Relaxed structures from a DFT study of AlH(CH3)2 adsorbed on Al/Ni-terminated NiAl(110)

They can include metastable forms and reference structures, such as a clean host or a free molecule. Learned potentials proposed many of the starting structures, and made any amorphous part.

A slab (Al33C2H7Ni32), relaxed in rev-vdW-DF2 with the first 32 atoms held:
74
Lattice="9.9787 0 0 -3.3262 9.408 0 0 0 25" pbc="T T F"
Ni 0 0 6
Al 2.495 0 6
Ni 4.989 0 6
Al 7.484 0 6
Al -0.832 2.352 6
Ni 1.663 2.352 6
Al 4.158 2.352 6
Ni 6.652 2.352 6
Ni -1.663 4.704 6
Al 0.832 4.704 6
Ni 3.326 4.704 6
Al 5.821 4.704 6
Al -2.495 7.056 6
Ni 0 7.056 6
Al 2.495 7.056 6
Ni 4.989 7.056 6
Al 0.832 1.176 8.037
Ni 3.326 1.176 8.037
Al 5.821 1.176 8.037
Ni 8.316 1.176 8.037
Ni 0 3.528 8.037
Al 2.495 3.528 8.037
Ni 4.989 3.528 8.037
Al 7.484 3.528 8.037
Al -0.832 5.88 8.037
Ni 1.663 5.88 8.037
Al 4.158 5.88 8.037
Ni 6.653 5.88 8.037
Ni -1.663 8.232 8.037
Al 0.832 8.232 8.037
Ni 3.326 8.232 8.037
Al 5.821 8.232 8.037
Al 7.478 0.001 10.043
Ni 6.648 2.36 10.031
Ni -1.657 4.704 10.036
Al 0.834 4.699 10.043
Ni 3.335 4.703 10.031
Ni -0.011 7.055 10.028
Ni 4.987 7.061 10.036
Ni -3.324 9.398 10.027
Al 2.501 0.01 10.065
Ni 4.968 0.01 10.074
Ni 1.679 2.335 10.074
Al 4.151 2.342 10.082
Al 9.144 2.354 10.052
Al 5.83 4.717 10.053
Al 2.498 7.054 10.052
Al 7.481 7.053 10.064
Ni 8.297 1.171 11.968
Ni 0.003 3.537 11.972
Ni 5.017 3.567 11.958
Ni 1.664 5.86 11.968
Ni 6.655 5.885 11.996
Ni 3.334 8.238 11.973
Ni -1.644 8.259 12.004
Al 0.771 1.179 12.127
Ni 3.314 1.157 12.14
Al 5.837 1.182 12.14
Al 2.495 3.545 12.14
Al 0.855 8.176 12.126
Al 7.491 3.531 12.17
Al -0.834 5.887 12.169
Al 4.158 5.888 12.171
Al 5.828 8.232 12.169
H 3.505 1.422 13.655
Al -0.878 9.349 14.194
H 0.361 1.532 14.809
H 1.301 7.898 14.826
C 0.994 0.762 15.278
C 0.364 8.246 15.29
H -3.006 9.379 15.646
H -0.167 7.35 15.653
H 1.474 1.23 16.156
H 0.643 8.852 16.17

A slab (Al33C2H7Ni32), relaxed in rev-vdW-DF2 with the first 32 atoms held:
74
Lattice="9.9787 0 0 -3.3262 9.408 0 0 0 25" pbc="T T F"
Ni 0 0 6
Al 2.495 0 6
Ni 4.989 0 6
Al 7.484 0 6
Al -0.832 2.352 6
Ni 1.663 2.352 6
Al 4.158 2.352 6
Ni 6.652 2.352 6
Ni -1.663 4.704 6
Al 0.832 4.704 6
Ni 3.326 4.704 6
Al 5.821 4.704 6
Al -2.495 7.056 6
Ni 0 7.056 6
Al 2.495 7.056 6
Ni 4.989 7.056 6
Al 0.832 1.176 8.037
Ni 3.326 1.176 8.037
Al 5.821 1.176 8.037
Ni 8.316 1.176 8.037
Ni 0 3.528 8.037
Al 2.495 3.528 8.037
Ni 4.989 3.528 8.037
Al 7.484 3.528 8.037
Al -0.832 5.88 8.037
Ni 1.663 5.88 8.037
Al 4.158 5.88 8.037
Ni 6.653 5.88 8.037
Ni -1.663 8.232 8.037
Al 0.832 8.232 8.037
Ni 3.326 8.232 8.037
Al 5.821 8.232 8.037
Ni 1.658 2.338 10.025
Al 4.161 2.343 10.05
Al 9.144 2.34 10.048
Ni 6.652 2.352 10.028
Ni -1.644 4.7 10.035
Al 5.831 4.704 10.05
Ni 0.015 7.045 10.024
Ni 5.002 7.066 10.022
Ni -3.321 9.405 10.027
Ni 1.672 9.39 10.037
Al 7.493 0.005 10.05
Al 0.853 4.711 10.1
Ni 3.321 4.708 10.069
Al 2.495 7.034 10.101
Al -2.48 7.057 10.054
Al -0.826 9.395 10.055
Ni 3.341 1.155 11.98
Ni 8.325 1.169 11.989
Ni -0.023 3.468 11.963
Ni 5.004 3.517 11.96
Ni 6.682 5.875 11.978
Ni -1.65 8.223 11.984
Ni 3.378 8.268 11.97
Al 2.512 3.47 12.132
Al -0.817 5.877 12.128
Al 4.225 5.884 12.126
Al 0.84 8.223 12.127
Al 0.841 1.155 12.175
Al 5.833 1.178 12.169
Al 7.485 3.516 12.17
Ni 1.728 5.834 12.211
Al 5.847 8.23 12.175
H 2.306 5.324 13.573
Al 1.054 6.408 14.488
H -0.39 4.295 15.026
H 2.895 8.184 14.994
C -0.279 5.307 15.445
H -1.277 5.775 15.448
C 1.981 7.829 15.494
H 1.329 8.703 15.652
H 0.036 5.212 16.499
H 2.255 7.446 16.492
